Relaxed structures from a DFT study of the bcc Mo(001) / 6.7 O atoms per nm² / bcc Mo(001) junction

They can include metastable forms and reference structures, such as a clean host or a free molecule. Learned potentials proposed many of the starting structures, and made any amorphous part.

One of the parted halves (Mo41O2), relaxed in r2SCAN with the first 18 atoms held:
43
Lattice="7.0454 0 0 2.8182 8.4545 0 0 0 35" pbc="T T F"
Mo 4.932 0.705 6.5
Mo 0.705 2.114 6.5
Mo 3.523 3.523 6.5
Mo 6.341 4.932 6.5
Mo 2.114 6.341 6.5
Mo 4.932 7.75 6.5
Mo 0 0 8.075
Mo 2.818 1.409 8.075
Mo 5.636 2.818 8.075
Mo 1.409 4.227 8.075
Mo 4.227 5.636 8.075
Mo 7.045 7.045 8.075
Mo 4.932 0.705 9.651
Mo 0.705 2.114 9.651
Mo 3.523 3.523 9.651
Mo 6.341 4.932 9.651
Mo 2.114 6.341 9.651
Mo 4.932 7.75 9.651
Mo 0.008 0.006 11.214
Mo 2.823 1.41 11.229
Mo 5.631 2.817 11.229
Mo 8.446 4.221 11.214
Mo 4.227 5.634 11.24
Mo 7.046 7.048 11.24
Mo 4.915 0.718 12.79
Mo 0.705 2.113 12.808
Mo 3.539 3.509 12.79
Mo 6.336 4.929 12.78
Mo 2.114 6.34 12.84
Mo 4.937 7.752 12.78
Mo 7.052 0.035 14.324
Mo 1.402 4.19 14.324
Mo 2.818 1.396 14.415
Mo 5.635 2.83 14.415
Mo 4.228 5.648 14.43
Mo 7.045 7.033 14.43
Mo 5.057 0.682 15.786
Mo 3.398 3.545 15.786
Mo 6.497 4.87 15.787
Mo 4.776 7.815 15.787
Mo 2.115 6.341 15.945
O 1.513 4.479 16.466
O 9.76 8.204 16.467

One of the parted halves (Mo41O2), relaxed in r2SCAN with the first 18 atoms held:
43
Lattice="7.0454 0 0 2.8182 8.4545 0 0 0 35" pbc="T T F"
Mo 2.742 1.386 23.743
Mo 5.56 2.795 23.743
Mo 8.378 4.204 23.743
Mo 4.151 5.613 23.743
Mo 6.969 7.022 23.743
Mo 9.787 8.431 23.743
Mo 4.855 0.681 25.318
Mo 7.674 2.091 25.318
Mo 3.446 3.5 25.318
Mo 6.264 4.909 25.318
Mo 9.083 6.318 25.318
Mo 4.855 7.727 25.318
Mo 2.742 1.386 26.893
Mo 5.56 2.795 26.893
Mo 8.378 4.204 26.893
Mo 4.151 5.613 26.893
Mo 6.969 7.022 26.893
Mo 9.787 8.431 26.893
O 4.752 0.429 16.928
O 6.369 5.161 16.927
Mo 6.97 7.021 17.449
Mo 6.811 0.037 17.606
Mo 2.867 1.367 17.608
Mo 8.253 4.224 17.608
Mo 4.309 5.55 17.607
Mo 7.676 2.077 18.978
Mo 3.446 3.513 18.979
Mo 9.082 6.33 18.964
Mo 4.855 7.714 18.963
Mo 4.862 0.717 19.07
Mo 6.258 4.873 19.07
Mo 2.725 1.399 20.603
Mo 5.56 2.795 20.585
Mo 8.395 4.19 20.603
Mo 4.146 5.61 20.614
Mo 6.969 7.022 20.554
Mo 9.793 8.434 20.614
Mo 4.864 0.688 22.18
Mo 7.679 2.092 22.164
Mo 3.441 3.498 22.164
Mo 6.256 4.902 22.18
Mo 9.082 6.315 22.154
Mo 4.856 7.729 22.154

One of the parted halves (Mo41O3), relaxed in r2SCAN with the first 18 atoms held:
44
Lattice="7.0454 0 0 2.8182 8.4545 0 0 0 35" pbc="T T F"
Mo 4.932 0.705 6.5
Mo 0.705 2.114 6.5
Mo 3.523 3.523 6.5
Mo 6.341 4.932 6.5
Mo 2.114 6.341 6.5
Mo 4.932 7.75 6.5
Mo 0 0 8.075
Mo 2.818 1.409 8.075
Mo 5.636 2.818 8.075
Mo 1.409 4.227 8.075
Mo 4.227 5.636 8.075
Mo 7.045 7.045 8.075
Mo 4.932 0.705 9.651
Mo 0.705 2.114 9.651
Mo 3.523 3.523 9.651
Mo 6.341 4.932 9.651
Mo 2.114 6.341 9.651
Mo 4.932 7.75 9.651
Mo 0.019 0.007 11.204
Mo 2.829 1.414 11.227
Mo 5.634 2.816 11.233
Mo 8.448 4.22 11.214
Mo 4.232 5.635 11.231
Mo 7.052 7.049 11.246
Mo 4.911 0.707 12.811
Mo 7.744 2.118 12.807
Mo 3.554 3.53 12.788
Mo 6.346 4.929 12.777
Mo 2.119 6.34 12.843
Mo 4.921 7.735 12.781
Mo 7.051 0.029 14.311
Mo 2.823 1.402 14.327
Mo 1.424 4.2 14.332
Mo 5.637 2.85 14.421
Mo 4.247 5.653 14.433
Mo 7.047 7.015 14.441
Mo 3.465 3.497 15.828
Mo 6.46 4.846 15.796
Mo 4.769 7.879 15.82
Mo 4.927 0.554 15.916
Mo 2.199 6.324 15.942
O 3.131 1.323 16.404
O 1.497 4.485 16.44
O 9.676 8.278 16.424

One of the parted halves (Mo41O), relaxed in r2SCAN with the first 18 atoms held:
42
Lattice="7.0454 0 0 2.8182 8.4545 0 0 0 35" pbc="T T F"
Mo 2.742 1.386 23.743
Mo 5.56 2.795 23.743
Mo 8.378 4.204 23.743
Mo 4.151 5.613 23.743
Mo 6.969 7.022 23.743
Mo 9.787 8.431 23.743
Mo 4.855 0.681 25.318
Mo 7.674 2.091 25.318
Mo 3.446 3.5 25.318
Mo 6.264 4.909 25.318
Mo 9.083 6.318 25.318
Mo 4.855 7.727 25.318
Mo 2.742 1.386 26.893
Mo 5.56 2.795 26.893
Mo 8.378 4.204 26.893
Mo 4.151 5.613 26.893
Mo 6.969 7.022 26.893
Mo 9.787 8.431 26.893
O 6.364 5.159 16.919
Mo 2.783 1.408 17.644
Mo 8.263 4.31 17.591
Mo 4.304 5.501 17.601
Mo 6.947 7.035 17.559
Mo 9.705 8.416 17.651
Mo 4.861 0.698 19.001
Mo 7.7 2.088 18.967
Mo 3.454 3.513 18.985
Mo 9.085 6.332 18.985
Mo 4.849 7.731 18.975
Mo 6.263 4.881 19.069
Mo 2.74 1.392 20.606
Mo 5.558 2.784 20.577
Mo 8.397 4.188 20.602
Mo 4.146 5.613 20.613
Mo 6.973 7.032 20.578
Mo 9.785 8.442 20.621
Mo 4.864 0.69 22.183
Mo 7.681 2.093 22.16
Mo 3.447 3.496 22.164
Mo 6.26 4.904 22.172
Mo 9.083 6.313 22.162
Mo 4.854 7.73 22.158

One of the parted halves (Mo41O2, net moment 5.4 μB), relaxed in r2SCAN with the first 18 atoms held:
43
Lattice="7.0454 0 0 2.8182 8.4545 0 0 0 35" pbc="T T F"
Mo 4.932 0.705 6.5
Mo 0.705 2.114 6.5
Mo 3.523 3.523 6.5
Mo 6.341 4.932 6.5
Mo 2.114 6.341 6.5
Mo 4.932 7.75 6.5
Mo 0 0 8.075
Mo 2.818 1.409 8.075
Mo 5.636 2.818 8.075
Mo 1.409 4.227 8.075
Mo 4.227 5.636 8.075
Mo 7.045 7.045 8.075
Mo 4.932 0.705 9.651
Mo 0.705 2.114 9.651
Mo 3.523 3.523 9.651
Mo 6.341 4.932 9.651
Mo 2.114 6.341 9.651
Mo 4.932 7.75 9.651
Mo 0.008 0.006 11.214
Mo 2.824 1.41 11.231
Mo 5.631 2.818 11.231
Mo 8.446 4.221 11.214
Mo 4.227 5.633 11.24
Mo 7.045 7.048 11.24
Mo 4.916 0.718 12.79
Mo 0.705 2.114 12.808
Mo 3.539 3.51 12.791
Mo 6.336 4.929 12.78
Mo 2.114 6.341 12.841
Mo 4.937 7.753 12.78
Mo 7.052 0.037 14.324
Mo 1.402 4.19 14.325
Mo 2.819 1.396 14.418
Mo 5.634 2.831 14.419
Mo 4.227 5.649 14.431
Mo 7.046 7.033 14.431
Mo 5.059 0.681 15.787
Mo 3.396 3.544 15.787
Mo 6.497 4.869 15.786
Mo 4.774 7.815 15.787
Mo 2.114 6.341 15.945
O 1.51 4.482 16.468
O 9.763 8.202 16.468

One of the parted halves (Mo41O2, net moment 5.4 μB), relaxed in r2SCAN with the first 18 atoms held:
43
Lattice="7.0454 0 0 2.8182 8.4545 0 0 0 35" pbc="T T F"
Mo 2.742 1.386 23.743
Mo 5.56 2.795 23.743
Mo 8.378 4.204 23.743
Mo 4.151 5.613 23.743
Mo 6.969 7.022 23.743
Mo 9.787 8.431 23.743
Mo 4.855 0.681 25.318
Mo 7.674 2.091 25.318
Mo 3.446 3.5 25.318
Mo 6.264 4.909 25.318
Mo 9.083 6.318 25.318
Mo 4.855 7.727 25.318
Mo 2.742 1.386 26.893
Mo 5.56 2.795 26.893
Mo 8.378 4.204 26.893
Mo 4.151 5.613 26.893
Mo 6.969 7.022 26.893
Mo 9.787 8.431 26.893
O 4.757 0.427 16.925
O 6.367 5.161 16.927
Mo 6.97 7.021 17.448
Mo 6.812 0.038 17.606
Mo 2.868 1.364 17.607
Mo 8.251 4.228 17.607
Mo 4.308 5.551 17.606
Mo 7.676 2.077 18.974
Mo 3.445 3.512 18.974
Mo 9.082 6.33 18.962
Mo 4.856 7.714 18.962
Mo 4.862 0.719 19.068
Mo 6.257 4.872 19.069
Mo 2.726 1.399 20.602
Mo 5.56 2.795 20.585
Mo 8.394 4.191 20.603
Mo 4.146 5.61 20.613
Mo 6.969 7.022 20.552
Mo 9.792 8.435 20.613
Mo 4.864 0.688 22.179
Mo 7.679 2.092 22.162
Mo 3.441 3.499 22.162
Mo 6.256 4.902 22.179
Mo 9.082 6.315 22.153
Mo 4.855 7.73 22.153
